Relaxed point defects in Ca2SeS (P3m1)

Each is one defect in a periodic cell, named by the atoms that it adds and removes. Nearby atoms may have rearranged, and its site needn't be the most stable one. Unless it was free, the lattice is the bulk crystal's, which may come from another functional.

One S vacancy (Ca90S44Se45, charge +2), relaxed in r2SCAN+rVV10:
179
Lattice="12.2101 0 0 6.105 10.5742 0 0 0 34.0176" pbc="T T T"
Ca 8.136 0.003 0.031
Ca 6.111 3.531 0.023
Ca 10.163 3.532 0.023
Ca 4.071 7.047 0.032
Ca 8.138 7.04 0.023
Ca 12.204 7.049 0.03
Ca 14.244 3.722 0.143
Ca 10.345 10.475 0.142
Ca 18.138 10.473 0.145
Se 4.035 2.329 1.735
Se 12.247 2.33 1.73
Se 8.141 9.447 1.731
Se 8.14 2.345 1.793
Se 6.1 5.88 1.793
Se 10.181 5.88 1.79
Se 14.243 5.924 1.845
Se 12.249 9.377 1.845
Se 16.238 9.377 1.845
Ca 6.104 3.526 3.616
Ca 10.175 3.528 3.615
Ca 8.142 7.05 3.615
Ca 0.007 0.007 3.656
Ca 4.063 0.006 3.657
Ca 8.139 0.013 3.659
Ca 2.035 3.517 3.655
Ca 4.08 7.045 3.658
Ca 12.195 7.044 3.658
Se 2.032 1.173 5.387
Se 6.094 1.181 5.38
Se 10.182 1.182 5.379
Se 4.068 4.688 5.38
Se 8.137 4.699 5.363
Se 12.208 4.687 5.382
Se 6.115 8.229 5.379
Se 10.161 8.23 5.381
Se 14.241 8.222 5.402
Ca 4.071 0.001 7.224
Ca 8.138 0.002 7.219
Ca 12.208 0 7.224
Ca 2.036 3.524 7.224
Ca 6.108 3.527 7.208
Ca 10.168 3.528 7.208
Ca 4.071 7.048 7.219
Ca 8.14 7.043 7.208
Ca 12.206 7.049 7.219
Se 4.075 2.353 8.972
Se 8.141 2.354 8.97
Se 12.209 2.354 8.971
Se 6.109 5.874 8.969
Se 10.175 5.875 8.969
Se 14.246 5.877 8.973
Se 8.142 9.398 8.971
Se 12.212 9.401 8.973
Se 16.28 9.401 8.972
Ca 0.001 0.002 10.788
Ca 4.071 0.001 10.788
Ca 8.14 0.001 10.787
Ca 2.036 3.524 10.788
Ca 6.105 3.526 10.786
Ca 10.176 3.527 10.785
Ca 4.072 7.049 10.787
Ca 8.142 7.049 10.785
Ca 12.208 7.05 10.786
Se 2.034 1.173 12.558
Se 6.104 1.174 12.556
Se 10.171 1.175 12.556
Se 4.068 4.699 12.556
Se 8.137 4.697 12.555
Se 12.21 4.7 12.556
Se 6.105 8.222 12.556
Se 10.174 8.224 12.556
Se 14.242 8.222 12.554
Ca 12.207 0 14.355
Ca 2.035 3.526 14.356
Ca 6.103 3.524 14.356
Ca 10.175 3.526 14.354
Ca 4.068 7.048 14.356
Ca 8.141 7.048 14.354
Ca 12.209 7.049 14.357
Ca 10.177 10.573 14.356
Ca 14.243 10.572 14.356
Se 4.069 2.349 16.085
Se 8.141 2.351 16.085
Se 12.21 2.351 16.084
Se 6.106 5.875 16.085
Se 10.175 5.874 16.086
Se 14.244 5.875 16.087
Se 8.14 9.399 16.084
Se 12.21 9.398 16.087
Se 16.28 9.399 16.085
Ca 2.034 1.175 17.812
Ca 6.106 1.175 17.812
Ca 10.176 1.175 17.812
Ca 4.072 4.701 17.812
Ca 8.141 4.701 17.815
Ca 12.208 4.7 17.814
Ca 6.105 8.225 17.813
Ca 10.176 8.224 17.814
Ca 14.246 8.226 17.813
S 0 0.001 19.444
S 4.069 0 19.444
S 8.14 0.001 19.448
S 2.035 3.526 19.443
S 6.104 3.524 19.447
S 10.174 3.523 19.448
S 16.278 7.049 19.447
S 8.139 7.052 19.448
S 12.212 7.05 19.448
Ca 4.067 2.35 21.038
Ca 12.214 2.349 21.039
Ca 8.139 2.351 21.042
Ca 6.104 5.874 21.039
Ca 10.175 5.875 21.038
Ca 14.245 5.871 21.041
Ca 8.139 9.404 21.04
Ca 12.207 9.402 21.039
Ca 16.284 9.402 21.038
S 2.035 1.175 22.696
S 6.099 1.174 22.689
S 10.177 1.174 22.69
S 4.068 4.697 22.691
S 8.14 4.702 22.688
S 12.209 4.697 22.69
S 6.105 8.226 22.69
S 10.172 8.227 22.69
S 14.245 8.226 22.682
Ca 0.001 0.001 24.273
Ca 4.068 0.001 24.274
Ca 6.102 3.522 24.263
Ca 10.177 3.523 24.264
Ca 14.244 3.524 24.273
Ca 8.14 7.055 24.265
Ca 12.216 7.054 24.258
Ca 16.273 7.053 24.26
Ca 14.243 10.57 24.259
S 8.138 2.336 25.917
S 12.209 2.349 25.946
S 4.067 2.35 25.946
S 6.09 5.88 25.915
S 10.187 5.882 25.917
S 14.242 5.875 25.941
S 8.138 9.401 25.946
S 12.209 9.398 25.941
S 16.277 9.4 25.939
Ca 8.139 4.701 27.449
Ca 2.033 1.175 27.523
Ca 6.115 1.167 27.492
Ca 10.162 1.167 27.495
Ca 4.067 4.715 27.495
Ca 12.211 4.714 27.496
Ca 6.091 8.219 27.493
Ca 10.186 8.221 27.494
Ca 14.244 8.225 27.526
S 6.145 3.548 29.129
S 10.13 3.55 29.128
S 8.138 7.001 29.131
S 0.035 0.022 29.24
S 4.029 0.023 29.244
S 8.137 0.011 29.176
S 2.033 3.477 29.243
S 4.077 7.046 29.177
S 12.198 7.045 29.177
Ca 4.232 2.448 30.65
Ca 12.043 2.447 30.65
Ca 8.138 9.211 30.651
Ca 8.139 2.353 30.769
Ca 6.104 5.873 30.768
Ca 10.172 5.873 30.77
Ca 14.244 5.883 30.766
Ca 12.218 9.396 30.768
Ca 16.269 9.396 30.768
S 6.054 1.177 32.407
S 10.222 1.176 32.409
S 4.043 4.659 32.408
S 8.137 4.701 32.394
S 12.233 4.659 32.408
S 14.244 8.223 32.426
S 6.127 8.266 32.406
S 10.149 8.267 32.405

One S vacancy (Ca90S44Se45, charge +1, atomic moments summing to 0.2 μB), relaxed in r2SCAN+rVV10:
179
Lattice="12.2101 0 0 6.105 10.5742 0 0 0 34.0176" pbc="T T T"
Ca 8.137 0.001 0.025
Ca 6.108 3.528 0.025
Ca 10.167 3.529 0.024
Ca 4.068 7.048 0.025
Ca 8.138 7.043 0.025
Ca 12.208 7.049 0.022
Ca 14.243 3.619 0.077
Ca 10.255 10.527 0.077
Ca 18.229 10.526 0.08
Se 4.052 2.341 1.781
Se 8.14 2.347 1.808
Se 12.23 2.341 1.779
Se 6.101 5.879 1.808
Se 10.18 5.879 1.806
Se 14.245 5.893 1.825
Se 8.141 9.424 1.778
Se 12.225 9.392 1.825
Se 16.265 9.392 1.825
Ca 0.003 0.003 3.632
Ca 4.067 0.002 3.632
Ca 8.138 0.007 3.631
Ca 2.034 3.522 3.632
Ca 6.104 3.525 3.612
Ca 10.175 3.526 3.612
Ca 4.074 7.046 3.631
Ca 12.203 7.047 3.63
Ca 8.14 7.05 3.612
Se 2.033 1.174 5.393
Se 6.099 1.177 5.39
Se 10.176 1.177 5.389
Se 4.068 4.694 5.39
Se 8.138 4.699 5.383
Se 12.207 4.694 5.39
Se 6.107 8.225 5.389
Se 10.168 8.225 5.39
Se 14.242 8.223 5.396
Ca -0.001 0 7.204
Ca 4.07 0.001 7.204
Ca 8.139 0.001 7.201
Ca 2.035 3.525 7.204
Ca 6.106 3.526 7.197
Ca 10.172 3.526 7.197
Ca 4.069 7.049 7.201
Ca 8.139 7.047 7.197
Ca 12.209 7.05 7.201
Se 4.073 2.352 8.973
Se 8.141 2.352 8.972
Se 12.21 2.353 8.973
Se 6.106 5.876 8.972
Se 10.176 5.876 8.971
Se 14.246 5.876 8.973
Se 8.142 9.4 8.973
Se 12.211 9.401 8.973
Se 16.281 9.401 8.973
Ca 0 0.001 10.774
Ca 4.07 0.001 10.774
Ca 8.139 0.001 10.773
Ca 2.035 3.525 10.774
Ca 6.105 3.525 10.773
Ca 10.174 3.526 10.772
Ca 4.07 7.049 10.773
Ca 8.14 7.049 10.772
Ca 12.21 7.05 10.773
Se 2.033 1.174 12.552
Se 6.103 1.174 12.551
Se 10.172 1.174 12.551
Se 4.068 4.698 12.551
Se 8.137 4.698 12.55
Se 12.208 4.699 12.55
Se 6.103 8.222 12.551
Se 10.173 8.223 12.551
Se 14.242 8.223 12.551
Ca -0.001 -0.001 14.346
Ca 4.07 -0.001 14.347
Ca 8.138 -0.001 14.347
Ca 6.104 3.524 14.347
Ca 10.174 3.526 14.346
Ca 14.244 3.526 14.347
Ca 8.14 7.048 14.346
Ca 12.209 7.049 14.347
Ca 16.278 7.048 14.347
Se 4.069 2.35 16.076
Se 8.139 2.35 16.076
Se 12.209 2.35 16.076
Se 6.104 5.875 16.076
Se 10.175 5.875 16.077
Se 14.244 5.875 16.077
Se 8.14 9.399 16.076
Se 12.209 9.399 16.077
Se 16.279 9.399 16.076
Ca 2.034 1.175 17.81
Ca 6.105 1.175 17.811
Ca 10.175 1.175 17.81
Ca 4.069 4.701 17.811
Ca 8.141 4.701 17.811
Ca 12.21 4.7 17.812
Ca 6.105 8.226 17.81
Ca 10.175 8.225 17.812
Ca 14.245 8.225 17.812
S 0 0.001 19.435
S 4.069 0.001 19.436
S 8.14 0 19.436
S 2.034 3.524 19.435
S 6.104 3.525 19.436
S 10.174 3.525 19.436
S 8.139 7.05 19.436
S 12.21 7.05 19.437
S 16.279 7.05 19.436
Ca 12.21 2.35 21.046
Ca 4.069 2.35 21.046
Ca 8.139 2.35 21.046
Ca 6.104 5.875 21.046
Ca 10.174 5.875 21.046
Ca 14.245 5.874 21.046
Ca 8.139 9.4 21.046
Ca 12.208 9.401 21.046
Ca 16.281 9.401 21.046
S 2.034 1.175 22.683
S 6.103 1.175 22.682
S 10.175 1.175 22.682
S 4.068 4.7 22.682
S 8.139 4.7 22.682
S 12.21 4.7 22.682
S 6.104 8.226 22.682
S 10.174 8.226 22.682
S 14.244 8.225 22.681
Ca 0 0.001 24.287
Ca 4.068 0.001 24.287
Ca 8.139 -0.001 24.283
Ca 2.034 3.524 24.287
Ca 6.102 3.524 24.283
Ca 10.176 3.525 24.283
Ca 8.14 7.052 24.283
Ca 12.21 7.051 24.283
Ca 16.278 7.05 24.283
S 4.068 2.35 25.935
S 8.139 2.347 25.924
S 12.209 2.35 25.935
S 6.101 5.877 25.924
S 10.177 5.877 25.924
S 14.243 5.874 25.932
S 8.139 9.4 25.935
S 12.208 9.4 25.932
S 16.279 9.4 25.931
Ca 2.033 1.175 27.533
Ca 6.109 1.17 27.523
Ca 10.17 1.171 27.524
Ca 4.067 4.707 27.523
Ca 8.14 4.701 27.507
Ca 12.211 4.707 27.524
Ca 6.097 8.224 27.524
Ca 10.181 8.223 27.524
Ca 14.244 8.225 27.536
S 0.016 0.011 29.205
S 4.05 0.011 29.207
S 8.139 0.005 29.175
S 2.033 3.503 29.207
S 6.117 3.533 29.16
S 10.161 3.532 29.16
S 4.072 7.048 29.175
S 8.138 7.036 29.16
S 12.205 7.048 29.176
Ca 4.148 2.397 30.727
Ca 12.132 2.395 30.73
Ca 8.139 9.312 30.731
Ca 8.139 2.352 30.782
Ca 6.105 5.875 30.783
Ca 10.173 5.875 30.785
Ca 14.245 5.881 30.782
Ca 12.215 9.398 30.782
Ca 16.274 9.398 30.783
S 6.08 1.176 32.416
S 10.197 1.176 32.417
S 4.057 4.68 32.416
S 8.139 4.7 32.411
S 12.22 4.68 32.416
S 6.116 8.245 32.416
S 10.162 8.245 32.415
S 14.244 8.225 32.423

One Se vacancy (Ca90S45Se44, charge +2), loosely relaxed in r2SCAN+rVV10:
179
Lattice="12.2101 0 0 6.105 10.5742 0 0 0 34.0176" pbc="T T T"
Se 8.144 2.338 1.819
Se 6.098 5.88 1.82
Se 10.19 5.881 1.82
Se 14.247 5.921 1.766
Se 12.253 9.375 1.765
Se 16.243 9.376 1.767
Se 4.043 2.332 1.859
Se 12.247 2.332 1.862
Se 8.145 9.437 1.863
Ca 14.247 3.698 3.467
Ca 10.33 10.484 3.467
Ca 18.164 10.484 3.465
Ca 6.116 3.527 3.578
Ca 10.168 3.528 3.578
Ca 4.069 7.047 3.574
Ca 8.143 7.037 3.578
Ca 12.213 7.048 3.575
Ca 14.244 10.571 3.573
Se 6.034 1.166 5.386
Se 10.245 1.166 5.385
Se 4.03 4.638 5.385
Se 12.253 4.641 5.386
Se 8.14 4.696 5.386
Se 14.244 8.221 5.386
Se 6.135 8.285 5.386
Se 10.148 8.285 5.386
Ca 6.115 3.527 7.194
Ca 10.167 3.528 7.194
Ca 4.069 7.046 7.197
Ca 8.142 7.037 7.194
Ca 12.212 7.048 7.196
Ca 14.244 10.571 7.198
Ca 14.247 3.7 7.305
Ca 10.33 10.484 7.304
Ca 18.163 10.483 7.306
Se 4.042 2.331 8.914
Se 12.246 2.332 8.91
Se 8.145 9.438 8.91
Se 8.143 2.338 8.954
Se 6.098 5.88 8.953
Se 10.189 5.88 8.953
Se 14.246 5.921 9.007
Se 12.252 9.374 9.007
Se 16.242 9.375 9.007
Ca 0.008 0.004 10.823
Ca 4.068 0.003 10.825
Ca 8.14 0.011 10.826
Ca 2.037 3.519 10.824
Ca 6.107 3.524 10.782
Ca 10.177 3.525 10.782
Ca 4.081 7.041 10.826
Ca 8.142 7.048 10.781
Ca 12.2 7.042 10.826
Se 6.097 1.181 12.55
Se 10.18 1.18 12.548
Se 4.072 4.686 12.55
Se 8.139 4.697 12.532
Se 12.206 4.687 12.55
Se 6.114 8.224 12.548
Se 10.164 8.224 12.549
Se 2.034 1.173 12.555
Se 14.243 8.221 12.565
Ca 2.034 3.525 14.39
Ca 6.109 3.525 14.377
Ca 10.17 3.526 14.377
Ca 4.069 7.047 14.385
Ca 8.139 7.042 14.376
Ca 12.209 7.048 14.385
Ca 10.176 10.572 14.39
Ca 14.243 10.572 14.385
Ca 18.313 10.572 14.389
Se 8.141 2.349 16.081
Se 4.072 2.351 16.082
Se 12.208 2.351 16.081
Se 6.106 5.874 16.08
Se 10.175 5.874 16.081
Se 14.244 5.875 16.083
Se 8.141 9.396 16.08
Se 12.211 9.398 16.083
Se 16.279 9.398 16.082
Ca 2.034 1.174 17.839
Ca 6.106 1.173 17.841
Ca 10.176 1.175 17.841
Ca 4.07 4.701 17.841
Ca 8.141 4.7 17.839
Ca 12.21 4.699 17.842
Ca 6.106 8.224 17.841
Ca 10.175 8.224 17.842
Ca 14.245 8.224 17.844
S 0.001 0 19.439
S 4.069 0.001 19.438
S 8.141 0.001 19.439
S 2.036 3.523 19.438
S 6.106 3.524 19.437
S 10.174 3.525 19.438
S 4.071 7.05 19.439
S 8.14 7.049 19.438
S 12.21 7.049 19.44
Ca 4.071 2.35 21.07
Ca 12.21 2.349 21.069
Ca 8.14 2.35 21.069
Ca 6.105 5.873 21.069
Ca 10.174 5.873 21.07
Ca 14.246 5.873 21.068
Ca 8.14 9.399 21.069
Ca 12.21 9.4 21.068
Ca 16.281 9.399 21.07
S 2.035 1.175 22.684
S 6.106 1.174 22.684
S 10.175 1.175 22.685
S 4.07 4.7 22.685
S 8.14 4.7 22.685
S 12.211 4.7 22.684
S 6.106 8.224 22.685
S 10.176 8.225 22.684
S 14.244 8.224 22.684
Ca 0 0 24.297
Ca 4.071 0 24.297
Ca 8.14 0 24.297
Ca 2.036 3.525 24.297
Ca 6.105 3.524 24.295
Ca 10.176 3.525 24.296
Ca 4.07 7.05 24.296
Ca 8.141 7.049 24.296
Ca 12.21 7.049 24.297
S 4.071 2.35 25.928
S 8.141 2.351 25.927
S 12.21 2.35 25.929
S 6.106 5.874 25.927
S 10.175 5.874 25.927
S 14.246 5.876 25.929
S 8.141 9.398 25.928
S 12.212 9.398 25.929
S 16.28 9.398 25.929
Ca 2.037 1.175 27.523
Ca 6.108 1.174 27.523
Ca 10.175 1.174 27.524
Ca 4.071 4.701 27.524
Ca 8.143 4.7 27.524
Ca 12.21 4.702 27.523
Ca 6.105 8.224 27.524
Ca 10.178 8.222 27.524
Ca 14.246 8.225 27.529
S 0.001 -0.001 29.169
S 8.141 0.004 29.175
S 2.035 3.525 29.169
S 6.108 3.525 29.17
S 10.176 3.524 29.17
S 4.075 7.047 29.176
S 8.141 7.049 29.17
S 12.208 7.047 29.176
S 10.177 10.573 29.169
Ca 4.074 2.352 30.743
Ca 12.21 2.35 30.745
Ca 8.142 9.398 30.745
Ca 8.143 2.359 30.755
Ca 6.115 5.87 30.755
Ca 10.17 5.87 30.755
Ca 14.248 5.873 30.751
Ca 12.212 9.4 30.751
Ca 16.284 9.401 30.751
S 2.038 1.174 32.412
S 6.099 1.183 32.417
S 10.185 1.183 32.419
S 4.076 4.687 32.417
S 8.142 4.699 32.434
S 12.208 4.687 32.417
S 6.119 8.226 32.419
S 10.165 8.226 32.417
S 14.248 8.223 32.399
Ca 0.01 0.004 33.965
Ca 4.068 0.003 33.964
Ca 8.142 0.01 33.962
Ca 2.038 3.519 33.964
Ca 6.108 3.525 34.007
Ca 10.177 3.525 34.008
Ca 4.081 7.043 33.962
Ca 8.143 7.048 34.008
Ca 12.203 7.043 33.961

One Se vacancy (Ca90S45Se44, charge +1, atomic moments summing to 0.2 μB), relaxed in r2SCAN+rVV10:
179
Lattice="12.2101 0 0 6.105 10.5742 0 0 0 34.0176" pbc="T T T"
Ca 6.108 3.525 -0.003
Ca 10.176 3.526 -0.002
Ca 8.143 7.047 -0.002
Se 4.061 2.342 1.828
Se 8.143 2.346 1.813
Se 12.226 2.342 1.829
Se 6.105 5.876 1.814
Se 10.183 5.877 1.814
Se 14.248 5.88 1.8
Se 8.144 9.415 1.83
Se 12.219 9.397 1.799
Se 16.276 9.396 1.8
Ca 14.245 3.579 3.544
Ca 10.226 10.541 3.543
Ca 18.263 10.54 3.541
Ca 6.111 3.525 3.589
Ca 10.172 3.527 3.588
Ca 4.07 7.047 3.587
Ca 8.143 7.042 3.588
Ca 12.21 7.048 3.588
Ca 14.244 10.572 3.587
Se 6.062 1.169 5.388
Se 10.216 1.171 5.389
Se 4.046 4.662 5.389
Se 8.141 4.697 5.39
Se 12.236 4.665 5.389
Se 14.244 8.221 5.388
Se 6.124 8.257 5.389
Se 10.16 8.26 5.389
Ca 6.11 3.525 7.186
Ca 10.172 3.526 7.187
Ca 14.245 3.579 7.231
Ca 4.069 7.047 7.188
Ca 8.142 7.042 7.187
Ca 12.211 7.048 7.187
Ca 10.226 10.542 7.231
Ca 18.263 10.541 7.233
Ca 14.244 10.572 7.188
Se 4.06 2.342 8.95
Se 12.226 2.342 8.949
Se 8.143 9.415 8.948
Se 8.143 2.346 8.965
Se 6.105 5.876 8.965
Se 10.182 5.877 8.965
Se 14.248 5.88 8.978
Se 12.218 9.397 8.979
Se 16.276 9.396 8.979
Ca 0.006 0.002 10.795
Ca 4.069 0.002 10.794
Ca 8.14 0.004 10.79
Ca 2.037 3.52 10.794
Ca 6.106 3.523 10.776
Ca 10.176 3.525 10.776
Ca 4.075 7.045 10.789
Ca 8.142 7.048 10.776
Ca 12.208 7.047 10.787
Se 8.139 4.697 12.546
Se 2.036 1.173 12.554
Se 6.101 1.174 12.553
Se 10.176 1.174 12.552
Se 4.069 4.694 12.553
Se 12.21 4.695 12.552
Se 6.107 8.223 12.552
Se 10.173 8.224 12.552
Se 14.243 8.221 12.556
Ca 0.003 0.001 14.366
Ca 4.068 0 14.367
Ca 2.035 3.521 14.367
Ca 6.106 3.524 14.362
Ca 10.174 3.526 14.361
Ca 4.069 7.047 14.364
Ca 8.141 7.045 14.361
Ca 12.21 7.048 14.365
Ca 14.243 10.573 14.364
Se 4.071 2.35 16.081
Se 8.141 2.349 16.08
Se 12.209 2.351 16.08
Se 6.105 5.875 16.079
Se 10.177 5.874 16.08
Se 14.245 5.872 16.079
Se 8.141 9.397 16.079
Se 12.209 9.399 16.079
Se 16.282 9.399 16.077
Ca 2.034 1.174 17.827
Ca 6.106 1.174 17.828
Ca 10.177 1.175 17.828
Ca 4.07 4.7 17.828
Ca 8.141 4.7 17.827
Ca 12.21 4.699 17.829
Ca 6.107 8.225 17.828
Ca 10.175 8.224 17.829
Ca 14.246 8.224 17.827
S 0.001 -0.001 19.437
S 4.07 0 19.437
S 8.141 0 19.438
S 2.036 3.523 19.437
S 6.106 3.524 19.437
S 10.175 3.524 19.438
S 4.071 7.049 19.438
S 8.141 7.049 19.438
S 12.211 7.049 19.439
Ca 4.071 2.349 21.064
Ca 12.211 2.349 21.064
Ca 8.14 2.351 21.066
Ca 6.106 5.873 21.066
Ca 10.174 5.873 21.066
Ca 14.246 5.872 21.066
Ca 8.14 9.4 21.064
Ca 12.209 9.4 21.066
Ca 16.282 9.4 21.066
S 2.036 1.175 22.684
S 6.105 1.176 22.684
S 10.176 1.176 22.684
S 4.072 4.698 22.684
S 8.141 4.7 22.686
S 12.21 4.698 22.684
S 6.107 8.224 22.684
S 10.174 8.224 22.683
S 14.246 8.224 22.681
Ca 0.001 0 24.302
Ca 4.072 0 24.301
Ca 8.14 -0.001 24.3
Ca 2.036 3.525 24.302
Ca 6.106 3.524 24.303
Ca 10.175 3.525 24.303
Ca 4.07 7.049 24.3
Ca 8.141 7.049 24.303
Ca 12.211 7.05 24.3
S 4.071 2.349 25.927
S 8.141 2.348 25.926
S 12.211 2.35 25.927
S 6.105 5.875 25.926
S 10.178 5.875 25.926
S 14.246 5.876 25.927
S 8.141 9.399 25.927
S 12.212 9.398 25.927
S 16.28 9.398 25.926
Ca 2.036 1.174 27.536
Ca 6.107 1.174 27.536
Ca 10.176 1.175 27.536
Ca 4.071 4.7 27.537
Ca 8.142 4.7 27.535
Ca 12.211 4.701 27.537
Ca 6.106 8.224 27.536
Ca 10.177 8.224 27.537
Ca 14.246 8.224 27.54
S 0.001 -0.001 29.166
S 4.072 -0.001 29.166
S 8.142 0.002 29.17
S 2.036 3.525 29.166
S 6.108 3.525 29.169
S 10.176 3.525 29.169
S 4.074 7.048 29.17
S 8.142 7.049 29.169
S 12.21 7.048 29.171
Ca 4.072 2.35 30.765
Ca 12.213 2.349 30.765
Ca 8.142 2.352 30.771
Ca 6.11 5.873 30.771
Ca 10.175 5.873 30.772
Ca 14.248 5.873 30.767
Ca 8.142 9.4 30.765
Ca 12.212 9.4 30.767
Ca 16.283 9.4 30.768
S 2.037 1.174 32.409
S 6.104 1.177 32.412
S 10.181 1.178 32.414
S 4.073 4.695 32.412
S 8.142 4.699 32.417
S 12.211 4.694 32.412
S 6.112 8.226 32.413
S 10.173 8.226 32.412
S 14.247 8.223 32.407
Ca 0.007 0.002 33.996
Ca 4.069 0.002 33.994
Ca 8.142 0.004 33.999
Ca 2.038 3.52 33.994
Ca 4.076 7.047 34
Ca 12.208 7.047 34

One Ca vacancy (Ca89S45Se45, charge -2), relaxed in r2SCAN+rVV10:
179
Lattice="12.2101 0 0 6.105 10.5742 0 0 0 34.0176" pbc="T T T"
Se 4.069 2.351 1.817
Se 8.141 2.357 1.826
Se 12.213 2.351 1.818
Se 6.111 5.872 1.827
Se 10.172 5.874 1.826
Se 14.246 5.875 1.823
Se 8.142 9.404 1.818
Se 12.21 9.401 1.823
Se 16.281 9.402 1.824
Ca 0 0 3.573
Ca 4.069 0 3.572
Ca 8.137 0.002 3.577
Ca 2.034 3.524 3.573
Ca 6.102 3.522 3.577
Ca 10.176 3.524 3.576
Ca 4.07 7.048 3.577
Ca 12.208 7.049 3.576
Ca 8.14 7.052 3.576
Se 2.035 1.174 5.396
Se 6.102 1.173 5.397
Se 10.173 1.174 5.397
Se 4.067 4.698 5.397
Se 8.138 4.699 5.397
Se 12.209 4.7 5.397
Se 6.103 8.224 5.397
Se 10.174 8.224 5.397
Se 14.243 8.223 5.397
Ca 0.001 0.001 7.168
Ca 4.071 0 7.168
Ca 8.139 0.001 7.169
Ca 2.035 3.526 7.168
Ca 6.106 3.525 7.168
Ca 10.175 3.527 7.168
Ca 4.07 7.05 7.169
Ca 8.141 7.05 7.169
Ca 12.21 7.05 7.17
Se 4.073 2.352 8.973
Se 8.142 2.353 8.974
Se 12.212 2.353 8.974
Se 6.108 5.875 8.974
Se 10.176 5.877 8.975
Se 14.247 5.877 8.974
Se 8.143 9.401 8.974
Se 12.212 9.401 8.974
Se 16.281 9.402 8.974
Ca 0.001 0.001 10.762
Ca 4.072 0.001 10.762
Ca 8.139 0.002 10.762
Ca 2.036 3.526 10.762
Ca 6.106 3.525 10.763
Ca 10.175 3.526 10.763
Ca 4.071 7.049 10.762
Ca 8.14 7.05 10.762
Ca 12.211 7.05 10.761
Se 2.036 1.174 12.549
Se 6.103 1.175 12.549
Se 10.172 1.174 12.549
Se 4.069 4.699 12.549
Se 8.139 4.699 12.55
Se 12.208 4.7 12.548
Se 6.103 8.222 12.55
Se 10.174 8.223 12.548
Se 14.244 8.224 12.547
Ca 0.001 0.001 14.354
Ca 4.071 -0.001 14.356
Ca 8.138 -0.001 14.356
Ca 6.105 3.525 14.358
Ca 10.175 3.526 14.357
Ca 14.244 3.526 14.356
Ca 8.141 7.049 14.357
Ca 16.278 7.049 14.357
Ca 12.21 7.05 14.357
Se 4.069 2.351 16.072
Se 8.142 2.351 16.073
Se 12.212 2.351 16.071
Se 6.105 5.877 16.072
Se 10.177 5.877 16.074
Se 14.245 5.874 16.07
Se 8.141 9.402 16.071
Se 12.209 9.401 16.071
Se 16.282 9.402 16.069
Ca 2.035 1.175 17.844
Ca 6.104 1.174 17.84
Ca 10.178 1.175 17.841
Ca 4.068 4.701 17.841
Ca 8.141 4.701 17.841
Ca 12.213 4.7 17.841
Ca 6.106 8.228 17.84
Ca 10.175 8.229 17.841
Ca 14.246 8.225 17.834
S 0.002 0.002 19.425
S 4.07 0.003 19.425
S 2.036 3.524 19.425
S 6.103 3.524 19.42
S 10.179 3.526 19.42
S 8.142 7.055 19.421
S 12.215 7.054 19.416
S 16.277 7.055 19.416
S 14.246 10.57 19.416
Ca 8.141 2.341 21.086
Ca 4.07 2.351 21.105
Ca 12.209 2.35 21.104
Ca 6.097 5.88 21.086
Ca 10.183 5.879 21.088
Ca 14.245 5.872 21.096
Ca 8.139 9.4 21.104
Ca 12.208 9.402 21.097
Ca 16.283 9.403 21.097
S 8.14 4.701 22.644
S 2.035 1.177 22.67
S 6.11 1.169 22.659
S 10.172 1.167 22.661
S 4.065 4.709 22.659
S 12.218 4.708 22.659
S 6.096 8.227 22.66
S 10.184 8.228 22.659
S 14.246 8.225 22.672
Ca 8.138 0.012 24.329
Ca 6.108 3.528 24.327
Ca 10.172 3.528 24.326
Ca 4.079 7.043 24.329
Ca 8.141 7.046 24.326
Ca 12.198 7.044 24.327
Ca 0.046 0.028 24.404
Ca 4.023 0.026 24.404
Ca 2.034 3.471 24.406
S 8.141 2.346 25.928
S 4.149 2.396 25.862
S 12.13 2.398 25.865
S 6.102 5.88 25.93
S 10.18 5.878 25.929
S 14.244 5.887 25.913
S 8.141 9.309 25.865
S 12.219 9.395 25.914
S 16.271 9.395 25.912
Ca 6.035 1.176 27.545
Ca 10.243 1.174 27.546
Ca 4.034 4.64 27.544
Ca 12.244 4.642 27.548
Ca 8.141 4.701 27.537
Ca 6.138 8.286 27.546
Ca 10.14 8.284 27.546
Ca 14.246 8.226 27.557
S 8.138 0.007 29.163
S 6.112 3.531 29.178
S 10.166 3.529 29.178
S 14.245 3.617 29.227
S 4.075 7.046 29.163
S 8.138 7.041 29.179
S 12.206 7.049 29.163
S 10.254 10.529 29.227
S 18.236 10.53 29.229
Ca 4.023 2.324 30.69
Ca 12.258 2.325 30.688
Ca 8.141 9.456 30.687
Ca 8.14 2.34 30.762
Ca 6.096 5.881 30.763
Ca 10.185 5.881 30.76
Ca 14.245 5.879 30.765
Ca 12.214 9.4 30.766
Ca 16.277 9.399 30.763
S 2.035 1.175 32.428
S 6.108 1.185 32.434
S 10.17 1.184 32.436
S 4.08 4.699 32.434
S 8.141 4.7 32.422
S 12.199 4.7 32.435
S 6.11 8.217 32.435
S 10.168 8.216 32.434
S 14.245 8.225 32.45
Ca -0.001 0 33.99
Ca 4.073 0 33.988
Ca 8.139 0.011 34.005
Ca 6.103 3.525 33.994
Ca 10.179 3.525 33.996
Ca 14.245 3.529 33.987
Ca 4.079 7.045 34.006
Ca 12.202 7.046 34.004
Ca 8.14 7.054 33.996
